Relaxed crystal structures

Cs2TiF6 (Fm-3m), relaxed in r2SCAN+rVV10:
{"group": "Fm-3m", "cell": {"a": 8.901}, "sites": [["Cs", "8c", 0.25, 0.25, 0.25], ["Ti", "4a", 0, 0, 0], ["F", "24e", 0.2104, 0, 0]]}
